Relaxed crystal structures

Ca3Fe2O5Cl2 (I4/mmm), relaxed in r2SCAN+U:
{"group": "I4/mmm", "cell": {"a": 3.867, "c": 23.193}, "sites": [["Ca", "2b", 0, 0, 0.5], ["Ca", "4e", 0, 0, 0.3463], ["Fe", "4e", 0, 0, 0.0812], ["O", "2a", 0, 0, 0], ["O", "8g", 0, 0.5, 0.0922], ["Cl", "4e", 0, 0, 0.2036]]}

Ca2Fe2O5 (P4/mmm), relaxed in r2SCAN+U:
{"group": "P4/mmm", "cell": {"a": 3.842, "c": 7.345}, "sites": [["Ca", "1a", 0, 0, 0], ["Ca", "1b", 0, 0, 0.5], ["Fe", "2h", 0.5, 0.5, 0.2544], ["O", "1c", 0.5, 0.5, 0], ["O", "4i", 0, 0.5, 0.2939]]}

Ca2Fe2O5 (P21/m), relaxed in r2SCAN+U:
{"group": "P2_1/m", "cell": {"a": 5.441, "b": 5.432, "c": 7.448, "beta": 90.68}, "sites": [["Ca", "2e", 0.2342, 0.25, 0.0642], ["Ca", "2e", 0.2498, 0.25, 0.5155], ["Fe", "2e", 0.7487, 0.25, 0.2514], ["Fe", "2e", 0.7544, 0.25, 0.7481], ["O", "2e", 0.7806, 0.25, 0], ["O", "4f", 0.0042, 0.0057, 0.3014], ["O", "4f", 0.4926, 0.0058, 0.2907]]}

Ca2Fe2O5 (P4mm), relaxed in r2SCAN+U:
{"group": "P4mm", "cell": {"a": 3.842, "c": 7.409}, "sites": [["Ca", "1a", 0, 0, 0.06], ["Ca", "1a", 0, 0, 0.5338], ["Fe", "1b", 0.5, 0.5, 0.276], ["Fe", "1b", 0.5, 0.5, 0.7697], ["O", "1b", 0.5, 0.5, 0.0231], ["O", "2c", 0.5, 0, 0.3078], ["O", "2c", 0.5, 0, 0.7191]]}

Ca3Fe2O5Cl2 (Imm2), relaxed in r2SCAN+U:
{"group": "Imm2", "cell": {"a": 3.89, "b": 23.087, "c": 3.874}, "sites": [["Ca", "2b", 0, 0.5, 0.08], ["Ca", "4d", 0, 0.3461, -0.0051], ["Fe", "4d", 0, 0.0816, 0.0028], ["O", "2a", 0, 0, 0.9661], ["O", "4d", 0, 0.0938, 0.4966], ["O", "4d", 0, 0.4087, 0.4884], ["Cl", "4d", 0, 0.2039, -0.004]]}

Ca3Fe2O5Cl2 (Cmme), relaxed in r2SCAN+U:
{"group": "Cmme", "cell": {"a": 5.471, "b": 23.244, "c": 5.461}, "sites": [["Ca", "4g", 0, 0.25, 0.2336], ["Ca", "8m", 0, 0.0965, 0.2471], ["Fe", "8m", 0, 0.1707, 0.7373], ["O", "4g", 0, 0.25, 0.672], ["O", "8j", 0.25, 0.1691, 0], ["O", "8k", 0.25, 0.1498, 0.5], ["Cl", "8m", 0, 0.047, 0.7638]]}

Ca2Fe2O5 (Cmce), relaxed in r2SCAN+U:
{"group": "Cmce", "cell": {"a": 8.075, "b": 10.052, "c": 5.316}, "sites": [["Ca", "8e", 0.25, 0.3878, 0.25], ["Fe", "8f", 0, 0.1443, 0.233], ["O", "4a", 0, 0, 0], ["O", "8e", 0.25, 0.1259, 0.25], ["O", "8f", 0, 0.3153, 0.0853]]}

Ca2Fe2O5 (C2/c), relaxed in r2SCAN+U:
{"group": "C2/c", "cell": {"a": 9.509, "b": 5.358, "c": 9.925, "beta": 121.44}, "sites": [["Ca", "4a", 0, 0, 0], ["Ca", "4e", 0, 0.5272, 0.25], ["Fe", "8f", 0.2494, 0.4894, 0.1393], ["O", "4c", 0.25, 0.25, 0], ["O", "4b", 0, 0.5, 0], ["O", "4e", 0, 0.0053, 0.25], ["O", "8f", 0.2482, 0.3359, 0.311]]}

Ca2Fe2O5 (Pmn21), relaxed in r2SCAN+U:
{"group": "Pmn2_1", "cell": {"a": 7.992, "b": 5.446, "c": 5.331}, "sites": [["Ca", "2a", 0, 0.7874, 0.993], ["Ca", "2a", 0, 0.282, 0.5768], ["Fe", "4b", 0.2215, 0.2476, 0.0518], ["O", "2a", 0, 0.2114, 0.1588], ["O", "4b", 0.1895, 0.0212, 0.7523], ["O", "4b", 0.3045, 0.4781, 0.3084]]}
